Relaxed structures: I-42d AgGaS2(101) on Fm-3m MgO(100)

1 cell of AgGaS2(101) on 4 of MgO(100), with [010] along [011]; the film is strained by +3.2% and +0.3% in the plane and −2.2% along its normal. The learned potential PET-MAD placed the film on the substrate, for up to three pairs of terminations. DFT then relaxed up to 6 Å on each side of the interface, with the rest of the substrate held and the rest of the film rigid, and the same atoms of each slab alone.

The interface (10 Ag, 10 Ga, 36 Mg, 36 O and 20 S atoms), relaxed in r2SCAN+rVV10:
112
Lattice="-5.9181 0 0 -2.9591 -5.9181 0 0 0 56" pbc="T T F"
O -7.4 -4.439 6.925
O -4.441 -4.439 6.925
Mg -5.921 -2.959 6.94
Mg -2.962 -2.959 6.94
O -4.441 -1.48 6.925
O -1.482 -1.48 6.925
Mg -2.962 0 6.94
Mg -0.003 0 6.94
Mg -7.4 -4.439 9.029
Mg -4.441 -4.439 9.029
O -5.921 -2.96 9.047
O -2.962 -2.96 9.047
Mg -4.441 -1.48 9.029
Mg -1.482 -1.48 9.029
O -2.962 0 9.047
O -0.003 0 9.047
O -7.399 -4.439 11.141
O -4.44 -4.439 11.141
Mg -5.92 -2.959 11.123
Mg -2.961 -2.959 11.123
O -4.44 -1.48 11.141
O -1.481 -1.48 11.141
Mg -2.961 0 11.123
Mg -0.002 0 11.123
Mg -7.398 -4.439 13.223
Mg -4.439 -4.439 13.223
O -5.918 -2.959 13.223
O -2.959 -2.959 13.223
Mg -4.439 -1.48 13.223
Mg -1.48 -1.48 13.223
O -2.959 0 13.223
O 0 0 13.223
O -7.398 -4.439 15.316
O -4.439 -4.439 15.316
Mg -5.918 -2.959 15.316
Mg -2.959 -2.959 15.316
O -4.439 -1.48 15.316
O -1.48 -1.48 15.316
Mg -2.959 0 15.316
Mg 0 0 15.316
Mg -7.398 -4.439 17.408
Mg -4.439 -4.439 17.408
O -5.918 -2.959 17.408
O -2.959 -2.959 17.408
Mg -4.439 -1.48 17.408
Mg -1.48 -1.48 17.408
O -2.959 0 17.408
O 0 0 17.408
O -7.398 -4.438 19.519
O -4.439 -4.44 19.52
Mg -5.925 -2.959 19.509
Mg -2.952 -2.961 19.511
O -4.439 -1.481 19.485
O -1.48 -1.48 19.509
Mg -2.953 -0.001 19.508
Mg -0.007 -0.001 19.509
Mg -4.434 -1.477 21.516
Mg -7.392 -4.455 21.623
Mg -4.443 -4.441 21.624
O -5.899 -2.926 21.62
O -2.979 -2.935 21.628
Mg -1.488 -1.473 21.647
O -5.897 -0.03 21.626
O -2.98 -0.033 21.616
O -7.374 -4.483 23.639
O -4.454 -4.413 23.633
Mg -5.959 -2.995 23.726
O -1.487 -1.473 23.713
Mg -5.872 -5.858 23.835
Mg -3.004 -5.869 23.772
Mg -2.896 -3.027 23.771
O -4.518 -1.482 24.269
S -3.052 -3.578 26.192
Ga -4.177 -1.628 26.194
S -5.935 -5.652 26.596
Ga -7.136 -3.869 27.438
S -5.819 -2.019 27.744
Ag -1.359 -0.043 28.586
S -2.403 -4.394 29.316
Ag -4.257 -2.64 29.733
S -2.684 -0.713 30.651
Ga -7.08 -4.914 31.119
S -5.858 -3.072 31.711
Ga -1.16 -1.234 32.319
S -8.568 -5.45 32.773
Ag -4.098 -3.488 33.517
S -2.42 -1.679 34.167
Ag -7.048 -5.778 34.809
S -5.605 -3.818 35.563
Ga -1.162 -2.119 36.019
S -5.858 -0.277 36.612
Ga -4.119 -4.356 37.219
S -2.65 -2.654 37.674
Ag -4.098 -0.692 38.418
S -5.379 -4.801 39.068
Ag -7.048 -2.983 39.71
S -5.605 -1.022 40.463
Ga -4.121 -5.241 40.92
S -2.899 -3.4 41.512
Ga -4.119 -1.561 42.12
S -5.609 -5.777 42.575
Ag -7.057 -3.815 43.319
S -5.379 -2.006 43.969
Ag -1.171 -0.225 44.644
S -2.645 -4.189 45.355
Ga -4.128 -2.507 45.805
S -2.94 -0.651 46.44
Ga -7.186 -4.771 47.129
S -5.738 -2.959 47.411
Ag -0.887 -0.686 47.842
Ag -3.983 -3.898 48.673
S -8.056 -5.27 49.124

The strained slab of I-42d AgGaS2(101) alone (10 Ag, 10 Ga and 20 S atoms), relaxed in r2SCAN+rVV10:
40
Lattice="-5.9181 0 0 -2.9591 -5.9181 0 0 0 38.4" pbc="T T F"
S -2.741 -3.544 7.547
S -5.829 -5.816 8.357
Ga -3.789 -1.913 8.555
Ga -7.109 -4.086 9.082
S -5.735 -2.25 9.602
Ag -1.252 -0.219 10.303
S -2.402 -4.484 11
Ag -4.13 -2.683 11.567
S -2.661 -0.734 12.385
Ga -7.086 -4.954 12.848
S -5.864 -3.112 13.44
Ga -1.166 -1.274 14.048
S -8.573 -5.49 14.503
Ag -4.104 -3.528 15.247
S -2.426 -1.719 15.897
Ag -7.054 -5.818 16.539
S -5.611 -3.858 17.292
Ga -1.168 -2.159 17.748
S -5.864 -0.317 18.341
Ga -4.125 -4.396 18.949
S -2.655 -2.694 19.403
Ag -4.104 -0.732 20.147
S -5.385 -4.841 20.797
Ag -7.054 -3.023 21.439
S -5.611 -1.063 22.193
Ga -4.127 -5.281 22.649
S -2.905 -3.44 23.242
Ga -4.125 -1.601 23.849
S -5.614 -5.817 24.304
Ag -7.063 -3.855 25.048
S -5.385 -2.046 25.698
Ag -1.177 -0.265 26.373
S -2.651 -4.229 27.084
Ga -4.134 -2.547 27.535
S -2.945 -0.691 28.169
Ga -7.192 -4.812 28.858
S -5.744 -2.999 29.14
Ag -0.893 -0.726 29.572
Ag -3.989 -3.939 30.403
S -8.062 -5.31 30.853

The interface (10 Ag, 10 Ga, 36 Mg, 36 O and 20 S atoms), relaxed in r2SCAN+rVV10:
112
Lattice="-5.9181 0 0 -2.9591 -5.9181 0 0 0 56" pbc="T T F"
O -7.4 -4.439 6.718
O -4.441 -4.439 6.718
Mg -5.921 -2.959 6.734
Mg -2.962 -2.959 6.734
O -4.441 -1.48 6.718
O -1.482 -1.48 6.718
Mg -2.962 0 6.734
Mg -0.003 0 6.734
Mg -7.4 -4.439 8.822
Mg -4.441 -4.439 8.822
O -5.921 -2.96 8.841
O -2.962 -2.96 8.841
Mg -4.441 -1.48 8.822
Mg -1.482 -1.48 8.822
O -2.962 0 8.841
O -0.003 0 8.841
O -7.399 -4.439 10.934
O -4.44 -4.439 10.934
Mg -5.92 -2.959 10.917
Mg -2.961 -2.959 10.917
O -4.44 -1.48 10.934
O -1.481 -1.48 10.934
Mg -2.961 0 10.917
Mg -0.002 0 10.917
Mg -7.398 -4.439 13.017
Mg -4.439 -4.439 13.017
O -5.918 -2.959 13.017
O -2.959 -2.959 13.017
Mg -4.439 -1.48 13.017
Mg -1.48 -1.48 13.017
O -2.959 0 13.017
O 0 0 13.017
O -7.398 -4.439 15.109
O -4.439 -4.439 15.109
Mg -5.918 -2.959 15.109
Mg -2.959 -2.959 15.109
O -4.439 -1.48 15.109
O -1.48 -1.48 15.109
Mg -2.959 0 15.109
Mg 0 0 15.109
Mg -7.398 -4.439 17.201
Mg -4.439 -4.439 17.201
O -5.918 -2.959 17.201
O -2.959 -2.959 17.201
Mg -4.439 -1.48 17.201
Mg -1.48 -1.48 17.201
O -2.959 0 17.201
O 0 0 17.201
Mg -5.919 -5.917 19.303
Mg -2.958 -5.917 19.303
O -7.398 -4.437 19.301
O -4.438 -4.438 19.299
Mg -5.918 -2.959 19.302
Mg -2.959 -2.96 19.305
O -4.438 -1.479 19.303
O -1.48 -1.481 19.303
O -5.914 -5.913 21.397
O -2.963 -5.909 21.398
Mg -7.4 -4.437 21.409
Mg -4.438 -4.436 21.401
O -5.911 -2.965 21.399
O -2.966 -2.966 21.415
Mg -4.434 -1.484 21.41
Mg -1.482 -1.477 21.404
O -7.386 -4.451 23.494
Mg -5.945 -2.936 23.478
O -4.447 -1.485 23.515
O -1.464 -1.454 23.474
Mg -5.901 -0.01 23.485
Mg -2.976 -0.024 23.489
O -4.456 -4.447 23.605
Mg -2.926 -2.944 23.564
Ag -4.685 -4.315 25.989
S -2.758 -2.785 26.205
Ag -4.521 -1.522 27.319
S -6.225 -5.155 27.657
Ga -1.786 -3.425 28.084
S -6.47 -1.588 28.756
Ga -4.699 -5.633 29.318
S -3.204 -3.98 29.799
Ag -4.658 -1.995 30.502
S -2.965 -0.213 31.179
Ag -7.594 -4.313 31.821
S -6.151 -2.352 32.574
Ga -1.707 -0.653 33.03
S -3.445 -4.729 33.623
Ga -4.665 -2.891 34.231
S -3.195 -1.189 34.685
Ag -7.602 -5.145 35.429
S -5.925 -3.336 36.079
Ag -1.675 -1.518 36.721
S -3.192 -5.475 37.474
Ga -4.666 -3.776 37.931
S -3.445 -1.934 38.523
Ga -4.665 -0.096 39.131
S -6.154 -4.312 39.586
Ag -1.684 -2.349 40.33
S -5.925 -0.54 40.98
Ag -4.635 -4.64 41.622
S -3.192 -2.68 42.375
Ga -4.666 -0.98 42.831
S -6.404 -5.057 43.424
Ga -1.706 -3.218 44.032
S -6.154 -1.516 44.486
Ag -4.658 -5.471 45.281
S -2.939 -3.675 45.879
Ag -4.75 -2.019 46.579
S -6.261 -5.911 47.256
Ga -7.64 -4.084 47.793
Ga -1.37 -0.335 48.322
S -6.365 -2.351 48.522
S -3.272 -4.627 49.326

The strained slab of I-42d AgGaS2(101) alone (10 Ag, 10 Ga and 20 S atoms), relaxed in r2SCAN+rVV10:
40
Lattice="-5.9181 0 0 -2.9591 -5.9181 0 0 0 38.4" pbc="T T F"
S -2.721 -2.836 7.554
Ag -4.599 -4.184 7.953
Ag -4.432 -1.485 8.817
S -6.311 -5.143 9.263
Ga -1.856 -3.342 9.544
S -6.486 -1.536 10.213
Ga -4.712 -5.603 10.868
S -3.231 -3.921 11.315
Ag -4.727 -1.964 12.011
S -3.001 -0.191 12.706
Ag -7.629 -4.291 13.348
S -6.186 -2.33 14.101
Ga -1.742 -0.631 14.558
S -3.48 -4.708 15.15
Ga -4.7 -2.869 15.758
S -3.23 -1.167 16.212
Ag -7.638 -5.123 16.956
S -5.96 -3.314 17.607
Ag -1.711 -1.496 18.248
S -3.227 -5.453 19.002
Ga -4.702 -3.754 19.458
S -3.48 -1.912 20.051
Ga -4.7 -0.074 20.658
S -6.189 -4.29 21.113
Ag -1.72 -2.328 21.857
S -5.96 -0.519 22.507
Ag -4.67 -4.619 23.149
S -3.227 -2.658 23.902
Ga -4.702 -0.959 24.359
S -6.439 -5.035 24.951
Ga -1.741 -3.197 25.559
S -6.189 -1.494 26.014
Ag -4.693 -5.449 26.808
S -2.975 -3.654 27.406
Ag -4.785 -1.998 28.106
S -6.296 -5.889 28.783
Ga -7.675 -4.062 29.32
Ga -1.406 -0.314 29.849
S -6.401 -2.329 30.049
S -3.307 -4.605 30.853
